Relaxed structures: Be3Hf on amorphous HfO2

The learned potential PET-MAD made the oxide and the electrode by melting and quenching. DFT then relaxed the atoms toward forces of 0.1 eV/Å.

A periodic stack of oxide and electrode (Be77Hf68O84), relaxed in r2SCAN:
229
Lattice="10.5 0 0 0 10.5 0 0 0 26.5182" pbc="T T T"
O 3.681 4.29 0
O 3.076 1.453 0.079
Hf 1.081 1.412 0.235
Hf 2.199 5.753 0.354
Hf 7.72 1.585 0.638
O 9.755 2.633 0.552
O 7.894 5.384 0.741
O 1.279 7.658 0.691
O 5.734 2.425 0.792
O 9.024 0.019 1
O 9.052 7.877 1.028
O 1.126 10.069 1.091
O 0.479 4.919 1.411
O 6.462 0.057 1.547
O 6.738 7.502 1.739
O 3.962 9.389 1.72
O 5.639 4.824 1.99
O 1.292 2.245 2.072
Hf 7.946 9.207 2.191
O 2.659 6.371 2.309
Hf 2.096 8.696 2.265
O 7.864 2.806 2.457
Hf 10.01 3.295 2.511
Hf 7.282 5.766 2.712
O 4.037 1.417 2.768
Hf 5.524 2.912 2.827
O 9.298 5.146 3.331
Hf 0.969 5.924 3.28
Hf 5.027 10.184 3.325
O 1.827 0.065 3.602
O 0.892 7.88 3.616
Hf 2.414 2.135 3.744
O 6.695 9.263 3.842
O 9.21 9.426 3.788
O 9.653 1.813 3.89
O 1.196 3.869 3.908
O 6.188 1.407 4.11
O 4.052 3.484 4.141
O 6.642 4.156 4.304
O 7.744 6.923 4.407
Hf 0.112 0.162 4.54
O 4.017 9.045 4.654
Hf 7.822 2.326 4.827
O 0.639 5.8 5.364
Hf 9.104 5.806 5.433
Hf 7.908 8.882 5.429
O 1.239 1.804 5.587
O 4.809 6.109 5.703
O 8.272 0.479 5.817
O 9.278 3.735 5.752
Hf 5.023 4.2 5.844
Hf 1.076 3.841 6.129
Hf 4.326 7.907 6.275
O 3.091 3.592 6.424
O 9.352 7.622 6.351
O 6.198 8.678 6.435
O 0.405 9.99 6.373
O 6.766 3.014 6.543
O 2.535 7.43 7.129
Hf 0.701 8.198 7.225
Be 8.379 0.453 7.381
Hf 0.715 1.042 7.788
Hf 8.747 3.826 7.814
Be 3.135 2.917 7.874
Be 8.979 6.85 7.908
Be 6.699 8.864 7.897
Be 6.339 2.71 7.996
Be 0.305 5.519 8.382
Be 0.884 3.596 8.677
Be 3.122 0.385 8.798
Be 2.407 7.065 8.797
Be 6.799 0.65 8.938
Be 4.846 4.077 8.97
Be 2.782 4.749 9.054
Be 8.862 1.552 9.164
Hf 6.69 6.314 9.292
Be 4.855 1.767 9.367
Be 0.014 7.243 9.39
Hf 8.647 9.286 9.536
Be 4.135 6.204 9.75
Hf 4.864 8.888 9.875
Be 9.218 5.403 9.966
Hf 1.389 9.33 10.099
Be 10.046 3.247 10.333
Hf 2.357 2.396 10.36
Hf 7.096 3.318 10.415
Be 6.099 0.723 10.79
Be 10.389 1.084 10.779
Be 3.909 0.474 10.907
Be 4.331 4.447 11.008
Hf 1.325 5.398 11.006
Be 8.181 0.801 11.14
Be 3.031 7.485 11.117
Be 7.042 8.065 11.261
Be 4.887 2.307 11.688
Be 7.509 5.939 11.688
Be 5.333 6.844 11.671
Hf 9.503 7.382 11.72
Be 1.478 0.399 12.048
Be 8.902 2.531 12.028
Be 9.258 4.623 11.995
Be 3.083 9.533 12.125
Be 10.154 9.88 12.161
Be 6.891 1.757 12.639
Be 8.096 9.586 12.564
Be 3.185 1.207 12.844
Be 3.393 3.543 12.844
Be 3.71 5.817 12.764
Hf 5.572 9.852 12.772
Be 3.907 7.936 12.974
Hf 0.765 2.761 13.081
Hf 6.018 4.38 13.112
Hf 1.336 7.916 13.175
Be 7.093 7.539 13.337
Be 9.211 0.895 13.367
Be 0.036 5.424 13.493
Be 8.49 5.988 13.636
Be 2.024 5.042 13.701
Be 4.942 1.987 14.032
Be 1.082 0.227 14.13
Be 5.163 6.871 14.132
Hf 8.635 3.526 14.339
Be 3.118 6.911 14.753
Be 2.768 1.852 14.904
Hf 9.394 8.833 14.855
Hf 3.538 9.652 14.935
Hf 7.101 0.547 15.056
Be 6.234 8.473 15.184
Be 1.249 6.1 15.291
Be 9.869 1.401 15.372
Hf 3.946 4.385 15.39
Be 9.64 5.98 15.441
Hf 6.892 5.79 15.647
Be 6.297 3.055 15.702
Be 1.479 8.114 15.98
Be 4.752 1.533 16.167
Hf 0.805 3.676 16.175
Be 4.672 7.282 16.317
Be 8.315 2.462 16.644
Hf 1.375 0.329 16.815
Be 2.737 6.261 16.804
Be 7.498 9.258 16.782
Be 8.92 4.625 16.896
Be 5.343 9.547 16.925
Be 9.066 0.111 17.028
Be 3.023 2.397 16.957
Be 8.649 7.37 17.035
Be 10.435 8.747 17.532
Be 10.081 1.904 17.644
Be 6.575 7.58 17.578
Be 6.911 3.862 17.66
Be 3.861 0.414 17.757
Be 4.878 3.161 17.765
Be 2.786 4.359 17.795
Hf 0.351 6.18 17.892
Hf 6.725 1.06 18.137
Be 7.694 5.823 18.08
Hf 2.846 8.391 18.245
Hf 4.913 5.78 18.54
Be 1.634 2.622 18.614
Be 8.525 8.909 18.559
Be 10.215 0.107 18.769
Be 8.891 3.801 18.79
O 4.022 7.257 19.647
O 10.46 6.323 19.975
O 7.132 1.377 20.125
O 2.199 2.408 20.12
Hf 0.148 8.339 20.117
Hf 1.939 0.425 20.204
O 8.547 8.747 20.17
O 8.787 3.829 20.339
O 2.146 8.777 20.321
O 10.312 0.102 20.352
O 5.972 5.426 20.45
Hf 7.123 7.213 20.368
Hf 6.631 3.514 20.482
O 5.967 8.627 20.865
O 3.789 10.456 21.149
Hf 8.41 0.218 21.253
Hf 10.295 4.865 21.334
Hf 4.066 8.371 21.349
O 4.867 2.819 21.446
O 1.948 5.419 21.551
Hf 2.885 3.631 21.679
O 8.001 6.423 22.038
O 0.802 3.25 22.055
O 0.134 8.388 22.253
O 1.331 0.336 22.398
O 7.222 3.891 22.515
Hf 4.687 1.015 22.577
O 6.732 0.942 22.748
O 9.175 1.453 22.669
O 8.248 9.325 22.693
O 4.861 6.588 22.786
O 10.331 5.843 23.022
O 2.776 7.913 23.01
O 3.011 2.05 23.089
O 5.012 9.426 23.2
Hf 6.446 5.617 23.436
Hf 0.523 1.914 23.477
Hf 9.114 7.548 23.453
Hf 1.802 6.037 23.632
O 2.947 4.417 23.655
Hf 1.431 9.309 23.654
Hf 7.71 2.49 23.902
O 6.839 7.625 24.015
Hf 6.915 9.772 24.123
O 9.564 3.258 24.317
O 5.532 3.796 24.485
Hf 4.495 7.814 24.51
O 4.82 1.136 24.723
O 0.391 7.906 24.69
O 8.435 5.949 24.86
O 0.47 0.152 25.045
Hf 3.555 2.878 24.996
O 7.587 0.86 25.242
O 1.454 2.645 25.159
O 8.554 8.75 25.229
O 3.171 9.391 25.219
O 3.025 6.663 25.264
O 0.826 5.303 25.397
O 5.714 6.187 25.561
O 7.634 3.351 25.848
O 5.786 8.963 25.813
Hf 9.53 4.509 25.923
Hf 7.395 7.28 26.214
Hf 10.335 8.941 26.434
Hf 4.375 10.438 26.422
Hf 5.902 4.35 26.505

A periodic stack of oxide and electrode (Be77Hf68O84), relaxed in r2SCAN:
229
Lattice="10.5 0 0 0 10.5 0 0 0 26.3391" pbc="T T T"
O 1.437 6.116 0.125
O 9.758 0.458 0.164
Hf 2.926 2.097 0.223
O 8.7 3.371 0.323
Hf 6.715 2.833 0.377
Hf 5.432 10.453 0.761
O 4.139 8.825 1.028
O 4.806 2.032 1.051
O 9.554 5.617 1.054
O 9.643 8.517 1.143
O 6.882 8.978 1.265
Hf 10.406 3.724 1.582
Hf 5.531 7.295 1.583
O 2.463 0.653 1.705
O 3.67 6.286 1.677
O 1.706 8.501 1.708
Hf 0.348 10.232 1.718
O 6.051 4.323 1.773
O 2.215 3.232 1.908
Hf 0.378 6.916 1.889
Hf 4.059 4.394 2.104
O 0.089 1.843 2.427
O 7.04 1.869 2.447
O 7.243 6.676 2.443
O 5.049 0.018 2.701
O 9.094 10.321 2.824
Hf 8.248 8.453 2.854
O 0.767 5.163 2.994
Hf 3.273 9.349 3.058
O 8.922 3.708 3.169
O 4.774 8.03 3.439
Hf 2.116 1.803 3.493
Hf 7.175 4.82 3.495
O 9.864 7.484 3.538
Hf 8.729 1.642 3.615
O 1.247 10.338 3.636
O 3.888 3.002 3.713
O 5.054 5.463 3.814
Hf 5.529 1.562 3.947
O 3.559 0.48 4.471
O 7.179 8.913 4.46
O 6.327 3.439 4.634
O 2.186 8.26 4.756
O 7.212 1.008 4.866
O 0.978 2.767 4.902
Hf 0.703 4.792 4.997
O 7.353 6.134 5.041
Hf 5.797 7.513 5.163
O 9.748 0.733 5.308
Hf 4.54 4.21 5.431
O 2.669 5.138 5.365
Hf 0.724 9.503 5.482
O 9.366 4.673 5.881
Be 0.398 1.704 6.056
O 4.519 2.175 6.095
O 9.498 8.607 6.087
O 0.662 6.461 6.248
O 4.289 8.573 6.169
Hf 7.886 10.113 6.211
O 1.64 0.598 6.369
Hf 8.821 6.628 6.423
Hf 2.845 7.074 6.362
O 4.825 6.038 6.456
Hf 3.962 0.145 6.645
O 7.095 8.039 6.772
O 5.964 10.464 6.996
Be 9.02 4.062 7.293
Be 4.789 2.668 7.556
Be 9.897 8.765 7.681
Be 5.154 5.352 7.88
Be 0.746 6.601 7.857
Be 8.789 1.864 8.047
Be 0.202 2.925 8.068
Be 6.935 3.395 8.158
Be 1.438 8.608 8.433
Hf 1.1 0.658 8.475
Be 8.819 10.378 8.639
Hf 7.215 8.298 8.776
Hf 6.35 0.861 8.871
Be 3.735 1.466 8.933
Be 2.342 3.318 8.895
Be 9.427 6.914 8.91
Be 0.171 4.905 9.103
Be 2.664 5.696 9.244
Be 9.146 3.47 9.287
Be 3.085 7.85 9.52
Hf 7.381 5.487 9.617
Be 3.343 10.052 9.552
Be 4.936 6.556 9.753
Be 9.974 9.055 9.761
Hf 4.817 3.705 9.987
Be 0.608 2.985 10.137
Be 7.42 2.959 10.215
Be 4.887 8.675 10.476
Be 1.428 9.485 10.576
Hf 0.656 6.907 10.75
Hf 9.425 1.21 10.798
Be 8.637 7.335 10.891
Be 4.914 0.254 11.141
Be 1.944 4.466 11.059
Be 6.452 7.462 11.097
Be 6.954 9.815 11.096
Hf 2.787 1.729 11.206
Be 6.423 1.667 11.459
Hf 9.474 4.499 11.546
Be 5.477 5.614 11.68
Hf 3.233 6.793 11.831
Be 3.244 9.481 11.777
Be 9.809 8.936 11.884
Be 6.827 3.928 12.104
Be 0.827 2.886 12.3
Be 7.467 6.06 12.385
Be 7.747 8.426 12.617
Be 3.68 4.314 12.749
Be 9.491 6.857 12.93
Be 8.552 10.475 12.859
Be 7.741 2.096 13.036
Hf 1.008 0.148 13.081
Be 6.356 0.252 13.057
Be 3.855 0.329 13.295
Be 9.758 2.1 13.263
Be 0.863 7.982 13.345
Hf 5.286 8.21 13.331
Hf 1.232 5.253 13.664
Be 2.543 2.406 13.753
Be 5.604 5.23 13.752
Hf 5.327 2.526 13.914
Be 9.344 8.817 13.964
Be 3.619 6.109 14.204
Hf 8.695 4.223 14.343
Be 7.311 9.442 14.545
Hf 7.508 6.844 14.833
Be 5.201 10.427 14.883
Be 0.527 2.787 15.023
Hf 2.872 8.779 15.02
Be 10.171 7.017 15.079
Be 0.417 9.241 15.195
Hf 8.914 0.808 15.259
Be 3.243 1.081 15.458
Be 1.115 0.741 15.643
Be 4.948 6.656 15.702
Be 6.081 4.616 15.778
Hf 3.429 3.967 15.85
Be 7.12 2.689 16.041
Be 9.015 8.659 16.072
Be 6.617 0.564 16.221
Be 2.758 6.341 16.236
Be 5.058 1.854 16.443
Be 9.202 2.997 16.551
Hf 0.382 4.824 16.695
Be 8.011 4.646 16.828
Hf 6.471 8.623 16.84
Be 4.434 10.207 16.807
Be 8.87 6.677 16.965
Be 10.367 10.025 16.957
Be 1.763 2.411 17.111
Be 6.544 6.094 17.211
Be 3.842 8.036 17.224
Be 10.373 1.513 17.429
Hf 0.842 7.731 17.449
Be 4.497 5.691 17.52
Be 8.047 1.648 17.705
Hf 2.099 10.446 17.941
Be 3.771 1.977 18.11
Hf 5.995 3.678 18.32
Be 2.783 4.216 18.435
Hf 5.85 0.487 18.771
Hf 8.932 9.917 19.062
O 1.323 7.546 19.334
Hf 8.025 6.219 19.436
Hf 1.043 2.307 19.799
O 1.893 4.301 19.839
O 1.691 0.252 19.917
O 6.854 4.517 19.927
O 8.399 8.184 19.903
O 5.146 9.938 20.389
O 9.579 5.568 20.722
Hf 1.059 6.314 20.776
O 6.574 6.835 20.921
Hf 3.442 0.345 20.951
O 10.034 2.675 20.981
Hf 6.795 8.931 21.141
O 9.318 10.361 21.102
O 2.522 2.177 21.292
O 3.037 6.136 21.511
Hf 2.889 3.987 21.934
Hf 6.451 4.977 21.86
Hf 8.642 1.542 22.111
O 7.746 3.405 22.136
O 2.851 9.244 22.107
O 6.838 0.559 22.21
O 0.558 7.599 22.184
O 4.833 3.93 22.415
Hf 9.492 4.502 22.538
O 1.085 4.772 22.563
O 8.039 8.43 22.733
O 5.361 8.515 22.72
Hf 9.987 9.117 22.806
O 4.188 0.803 22.902
Hf 3.619 7.498 22.874
O 0.798 0.234 23.286
O 7.86 5.688 23.273
O 5.322 6.113 23.368
O 9.826 2.754 23.532
O 8.735 0.49 23.967
Hf 5.935 0.707 24.017
O 2.852 3.464 23.983
Hf 6.722 7.494 23.978
Hf 2.741 10.39 23.973
O 3.043 6.049 24.424
O 10.027 5.221 24.477
Hf 4.762 4.459 24.584
O 2.928 8.536 24.615
O 5.728 2.6 24.724
O 9.929 8.792 24.733
Hf 10.418 1.381 24.816
Hf 1.457 4.785 24.816
O 6.544 9.367 24.881
O 4.239 0.416 25.44
O 1.764 0.837 25.492
O 6.609 4.655 25.589
O 7.918 7.287 25.638
Hf 8.475 5.38 25.701
O 5.096 6.889 25.936
Hf 8.436 9.433 25.853
O 0.876 3.18 26.027
O 7.013 0.87 26.147
Hf 3.101 7.287 26.219
O 3.717 4.104 26.331

A periodic stack of oxide and electrode (Be77Hf68O84), relaxed in r2SCAN:
229
Lattice="10.5 0 0 0 10.5 0 0 0 26.2152" pbc="T T T"
O 0.551 9.223 0.321
O 2.905 7.424 0.414
Hf 0.732 0.734 0.457
Hf 7.557 3.979 0.491
Hf 4.419 5.799 0.519
O 6.59 5.777 0.486
O 6.987 9.044 0.468
O 9.102 0.43 0.807
Hf 3.534 2.935 0.908
O 9.128 7.626 1.039
O 5.249 1.308 1.087
Hf 0.878 7.526 1.332
O 9.411 3.927 1.531
O 1.536 3.598 1.581
Hf 7.201 7.373 1.585
Hf 3.746 9.051 1.87
O 2.166 10.393 1.933
O 3.992 4.59 2.093
O 5.132 7.428 2.098
O 7.189 2.809 2.303
O 0.325 1.511 2.382
Hf 8.782 1.459 2.54
O 0.545 6.165 2.842
O 2.485 7.827 2.841
O 3.637 2.137 2.858
O 7.275 0.236 3.045
O 6.817 5.649 3.041
Hf 5.557 1.34 3.127
Hf 0.168 4.128 3.141
O 0.115 8.809 3.155
O 4.661 9.981 3.352
O 7.685 8.003 3.503
Hf 1.04 0.081 3.706
Hf 3.678 3.754 4.042
O 9.188 2.898 4.065
Hf 9.613 7.345 4.17
O 9.464 0.379 4.319
Hf 7.53 4.257 4.268
O 1.833 4.504 4.319
O 9.255 5.338 4.255
Hf 2.319 6.549 4.424
Hf 5.748 6.933 4.351
O 5.66 3.095 4.458
O 4.234 5.578 4.498
Hf 7.597 9.775 4.865
O 2.515 10.431 5.075
O 5.832 0.704 5.234
O 0.914 1.872 5.195
O 3.839 7.79 5.185
O 0.696 7.187 5.421
O 6.093 8.62 5.449
O 6.817 5.75 5.619
Hf 4.312 9.74 5.68
O 8.876 8.402 5.759
Hf 9.501 1.798 5.947
O 3.591 3.089 6.058
O 7.719 3.113 6.126
O 8.095 0.419 6.467
Hf 5.56 2.316 6.546
Be 3.556 7.354 6.767
Hf 2.054 1.43 6.881
O 4.107 0.891 7.106
Be 6.952 6.009 7.146
Hf 3.079 4.689 7.336
Be 8.889 8.104 7.287
O 0.131 0.651 7.372
Hf 0.993 6.997 7.413
Be 7.961 3.667 7.553
Be 2.695 8.939 7.843
Be 7.522 0.202 7.855
Be 0.397 9.736 8.196
Be 10.464 4.372 8.351
Be 8.937 6.218 8.408
Be 5.075 6.269 8.401
Be 3.943 0.207 8.535
Be 4.653 8.605 8.514
Be 5.945 4.197 8.707
Be 6.89 8.109 8.672
Be 1.698 3.169 8.84
Be 7 2.136 8.886
Be 3.226 6.968 8.896
Be 10.003 7.958 9.113
Be 6.946 6.091 9.207
Be 8.63 9.516 9.313
Hf 10.097 1.495 9.435
Be 1.641 5.363 9.468
Be 2.322 1.372 9.662
Hf 8.407 4.106 10.012
Be 10.214 5.895 10.107
Hf 6.303 10.299 10.052
Hf 2.64 9.368 10.25
Hf 3.679 4.22 10.276
Be 0.427 3.799 10.415
Be 10.339 9.465 10.414
Be 5.94 2.867 10.651
Be 4.126 1.208 10.834
Be 7.833 1.8 10.847
Be 6.113 5.055 10.847
Be 2.708 6.741 10.933
Hf 5.212 7.596 10.889
Hf 8.355 7.528 10.972
Be 0.668 7.505 11.115
Be 1.701 2.411 11.387
Be 0.761 0.395 11.642
Be 8.677 10.373 11.627
Be 7.42 3.703 12.283
Be 9.221 5.036 12.338
Be 3.626 2.651 12.42
Hf 1.486 5.065 12.376
Be 4.572 9.886 12.413
Hf 9.7 2.403 12.546
Be 4.056 5.876 12.539
Be 2.761 0.682 12.555
Be 5.269 3.995 12.635
Be 10.28 9.148 12.554
Be 6.717 9.053 12.698
Hf 6.224 1.456 12.816
Hf 6.792 6.081 13.139
Be 10.202 6.877 13.093
Hf 2.333 8.297 13.054
Be 8.565 8.104 13.461
Be 1.816 2.63 13.638
Be 4.948 8.031 13.563
Be 3.52 4.098 13.921
Be 10.252 4.865 14.238
Hf 0.899 0.345 14.507
Be 0.015 8.466 14.515
Be 5.697 10.015 14.636
Hf 8.292 10.327 14.613
Be 1.146 6.492 14.7
Be 6.864 8.061 14.734
Hf 3.949 1.513 14.879
Be 0.084 2.866 14.927
Hf 8.018 3.82 14.932
Be 5.406 3.943 14.922
Be 1.745 4.385 14.985
Be 3.718 9.118 15.071
Hf 3.882 6.36 15.241
Be 6.575 1.653 15.314
Be 6.621 6.02 15.763
Hf 9.107 6.764 15.759
Be 1.739 2.487 16.235
Be 3.461 4.008 16.226
Be 5.813 8.672 16.395
Be 9.985 9.638 16.363
Be 10.235 4.312 16.481
Hf 1.642 8.348 16.61
Be 2.441 0.458 16.663
Hf 9.037 1.653 16.694
Be 1.573 5.664 16.711
Be 4.302 10.099 16.769
Be 6.462 0.316 16.911
Be 5.403 4.696 17.046
Be 6.567 2.773 17.068
Be 4.01 8.047 17.289
Be 5.931 6.824 17.7
Be 3.51 5.928 17.821
Hf 8.085 8.763 17.85
Hf 4.162 1.898 17.928
Be 0.865 0.189 17.957
Hf 7.927 4.854 18.035
Be 10.404 6.522 17.99
Be 2.981 9.866 18.394
Be 6.973 1.218 18.785
Hf 5.387 9.295 19.064
O 3.34 5.517 19.358
O 0.435 0.318 19.486
Hf 1.467 4.939 19.481
O 0.19 6.54 19.597
O 9.041 8.798 19.718
O 3.539 2.472 19.775
Hf 0.652 8.787 19.816
O 8.541 4.757 19.987
O 0.842 3.13 20.218
Hf 5.124 5.924 20.195
O 7.428 1.527 20.256
Hf 1.975 1.331 20.446
O 5.77 3.903 20.598
O 4.644 7.929 20.56
Hf 5.355 1.859 20.779
Hf 8.793 6.862 20.806
Hf 7.897 10.059 20.998
O 5.774 10.226 21.08
O 1.841 9.656 21.323
O 6.904 6.066 21.371
O 1.79 5.098 21.602
Hf 7.492 4.031 21.706
O 10.404 8.011 21.65
Hf 3.943 9.411 21.726
O 3.693 1.005 21.869
O 7.575 8.281 21.897
Hf 0.347 3.72 22.192
O 4.427 5.906 22.188
O 9.38 0.106 22.358
O 9.353 5.497 22.37
O 1.343 1.938 22.516
O 6.469 2.305 22.53
O 9.053 2.902 22.673
Hf 0.442 9.396 23.036
Hf 6.204 6.906 23.16
O 4.909 8.603 23.336
Hf 2.881 5.399 23.364
O 6.617 4.755 23.477
O 3.718 3.393 23.551
O 2.13 7.245 23.652
Hf 2.914 1.485 23.809
O 2.509 9.921 23.805
O 0.913 4.51 23.975
Hf 8.962 1.499 24.168
Hf 5.651 3.143 24.167
Hf 9.515 6.212 24.305
O 10.002 8.183 24.329
O 7.717 7.073 24.439
O 4.858 1.173 24.458
O 7.717 10.428 24.646
O 10.413 0.144 24.682
O 4.582 6.486 24.742
Hf 3.428 8.259 24.767
O 7.32 2.402 25.348
O 8.922 4.668 25.393
O 10.282 2.382 25.552
Hf 6.003 0.202 25.817
O 2.401 1.716 25.814
Hf 8.978 9.193 25.831
O 2.827 4.631 25.872
O 5.228 3.777 26.143
Hf 0.601 4.19 26.082
O 0.418 6.199 26.051
O 4.387 9.497 26.145

A periodic stack of oxide and electrode (Be77Hf68O84), relaxed in r2SCAN:
229
Lattice="10.5 0 0 0 10.5 0 0 0 26.3211" pbc="T T T"
Hf 8.295 9.684 0.145
Hf 5.305 1.842 0.257
Hf 0.397 2.193 0.461
Hf 5.04 7.269 0.525
O 0.805 5.759 0.632
O 4.26 3.398 0.9
O 9.475 8.1 0.852
O 1.731 8.361 0.857
O 6.604 8.814 0.958
O 1.518 0.688 1.218
O 6.402 5.868 1.255
O 4.063 0.377 1.387
O 1.746 3.664 1.497
O 3.429 5.942 1.484
O 6.552 1.207 1.715
O 8.765 5.081 1.688
O 9.019 10.311 2.009
O 9.919 2.765 2.07
O 4.242 8.277 2.062
Hf 0.258 4.898 2.36
Hf 3.551 4.098 2.649
Hf 5.722 9.818 2.623
Hf 10.001 8.597 2.731
Hf 8.271 1.609 2.823
O 0.55 6.909 2.912
Hf 2.581 7.313 2.868
Hf 2.581 0.525 3.045
Hf 7.279 5.449 3.095
O 8.451 7.218 3.328
O 1.542 9.19 3.465
O 5.198 4.904 3.583
O 2.024 5.153 3.644
O 3.177 2.415 3.706
O 7.753 3.499 3.696
O 7.114 0.306 3.955
O 4.164 10.263 3.979
O 5.994 8.44 4.087
O 9.364 1.508 4.501
O 9.829 5.163 4.536
O 3.579 7.126 4.67
O 9.508 9.111 4.684
O 1.618 0.808 4.871
O 7.105 5.917 5.14
Hf 9.085 3.304 5.342
Hf 8.858 7.014 5.297
Hf 5.043 5.628 5.512
Hf 4.646 8.913 5.459
O 0.712 3.425 5.647
Hf 8.086 10.347 5.69
Hf 2.523 2.382 5.771
Hf 1.26 5.486 5.763
Hf 0.869 9.646 5.809
O 3.249 4.5 5.897
O 0.376 7.368 6.014
O 7.823 1.856 6.376
O 5.86 3.884 6.474
O 2.785 9.19 6.479
O 6.122 10.025 6.452
O 4.033 1.43 6.597
O 5.374 7.367 6.729
O 9.801 0.161 6.806
O 8.273 8.295 6.805
Hf 5.93 1.878 7.14
Be 0.538 3.299 7.256
Be 3.303 4.829 7.497
Be 9.467 4.723 7.934
Be 4.615 6.785 8.025
Be 3.466 1.469 8.118
Hf 6.709 8.559 8.129
Hf 6.66 4.732 8.197
Hf 10.203 7.429 8.213
Be 10.484 10.207 8.166
Be 1.337 1.478 8.289
Hf 8.895 1.812 8.262
Be 1.109 5.06 8.374
Be 2.495 6.581 8.511
Hf 2.385 9.357 8.505
Be 2.476 3.34 8.781
Be 7.072 0.283 9.29
Be 4.66 3.035 9.309
Be 0.368 3.22 9.289
Be 5.071 0.951 9.46
Be 4.193 5.23 9.5
Be 6.731 2.444 9.558
Be 3.852 7.62 9.746
Be 8.536 4.003 9.83
Be 0.113 0.9 9.938
Be 8.108 6.257 9.873
Be 9.084 9.875 9.895
Be 10.254 5.43 10.069
Be 5.89 6.872 10.091
Be 1.447 7.089 10.374
Be 1.839 4.549 10.467
Be 7.65 8.466 10.601
Hf 2.579 1.344 10.707
Be 0.589 9.171 10.744
Be 3.752 3.711 11.043
Be 9.691 7.384 10.974
Hf 5.129 9.56 10.997
Be 2.713 8.717 11.182
Hf 6.368 4.373 11.301
Be 5.135 1.96 11.359
Hf 7.708 0.874 11.714
Hf 10.097 3.151 11.701
Be 8.85 5.479 11.794
Be 10.367 0.369 11.975
Be 0.831 5.46 12.069
Hf 3.703 6.202 12.057
Be 9.103 9.034 12.248
Be 2.175 3.649 12.538
Be 2.013 10.162 12.647
Be 4.536 3.524 12.907
Hf 6.589 7.518 12.879
Hf 1.098 7.867 12.996
Be 1.154 1.646 13.105
Be 3.855 8.924 13.212
Be 6.062 2.174 13.343
Be 5.849 10.315 13.45
Be 9.518 1.741 13.575
Be 5.568 5.171 13.729
Be 10.035 5.785 13.709
Hf 3.527 1.339 13.84
Hf 8.04 3.855 13.945
Be 1.908 5.659 13.959
Be 3.266 4.18 14.326
Be 7.503 1.158 14.429
Be 8.956 7.608 14.396
Be 7.663 9.472 14.38
Hf 10.256 10.017 14.465
Hf 0.565 3.626 14.756
Be 2.462 9.427 14.974
Be 7.027 6.07 15.073
Hf 4.245 6.949 15.132
Be 1.24 1.263 15.378
Be 9.199 5.561 15.629
Be 9.441 1.804 15.747
Hf 5.16 3.279 15.711
Hf 0.88 7.234 15.816
Be 6.821 7.985 15.801
Be 2.571 4.942 16.136
Hf 5.309 10.073 16.077
Be 7.966 0.221 16.201
Be 7.476 2.43 16.176
Be 2.682 2.765 16.163
Be 2.922 0.583 16.331
Be 7.322 4.553 16.336
Be 8.877 8.675 16.254
Be 1.216 9.866 16.924
Be 9.191 3.702 16.985
Be 3.132 8.688 17.014
Be 9.771 0.004 17.176
Be 5.595 5.607 17.16
Be 3.544 6.277 17.535
Be 5.411 7.782 17.491
Be 6.504 1.152 17.595
Be 4.225 1.726 17.614
Hf 0.742 2.083 17.774
Be 8.576 1.689 17.867
Be 10.169 8.244 17.888
Hf 8.252 6.363 17.991
Be 3.622 4.01 18.142
Hf 0.863 5.45 18.073
Be 2.716 0.156 18.252
Hf 7.619 9.391 18.312
Hf 6.592 3.517 18.442
Be 9.505 3.759 19.055
O 9.616 8.508 19.359
Hf 4.732 9.72 19.471
Hf 0.539 10.048 19.732
O 3.21 3.862 19.751
O 2.665 10.249 19.798
O 0.828 1.78 19.88
O 1.363 6.102 20.112
O 8.128 6.132 20.139
O 4.803 1.105 20.327
Hf 3.349 5.881 20.253
O 4.646 7.744 20.335
Hf 2.864 1.872 20.449
O 6.382 3.889 20.424
O 6.712 9.543 20.358
O 9.431 3.766 20.58
Hf 6.647 7.501 20.672
Hf 10.099 7.022 20.771
O 9.622 0.158 20.98
O 7.798 1.81 21.296
O 0.9 8.591 21.413
Hf 9.95 2.085 21.676
Hf 5.802 2.281 21.658
Hf 7.861 4.558 21.704
O 8.492 8.203 21.799
O 1.664 0.977 22.104
O 3.983 5.698 22.115
Hf 7.906 10.278 22.07
O 3.785 2.513 22.176
O 6.713 6.21 22.337
O 9.504 5.911 22.53
O 0.913 3.278 22.767
O 6.236 0.779 22.898
O 3.709 9.598 22.902
O 6.273 3.747 23.043
Hf 1.785 9.639 22.963
O 8.843 3.414 23.163
O 9.116 0.839 23.346
O 6.715 8.818 23.432
Hf 5.031 5.259 23.696
Hf 8.088 7.261 23.694
Hf 2.518 2.294 23.77
Hf 10.451 4.527 24.087
Hf 5.235 9.991 24.136
O 3.668 3.904 24.446
O 1.376 5.869 24.587
O 1.746 0.6 24.691
Hf 8.182 2.016 24.73
O 1.498 8.654 24.684
O 9.063 8.651 24.816
O 6.679 6.216 24.915
O 4.207 1.149 25.002
O 9.223 6.046 25.103
O 1.379 3.275 25.297
O 6.846 0.479 25.426
O 4.117 6.186 25.368
O 9.377 3.529 25.631
O 4.356 8.917 25.657
Hf 0.352 7.416 25.803
O 6.795 3.227 25.872
Hf 2.614 4.905 26.019
O 9.349 1.006 26.053
Hf 7.789 5.007 26.231
Hf 2.603 9.901 26.183
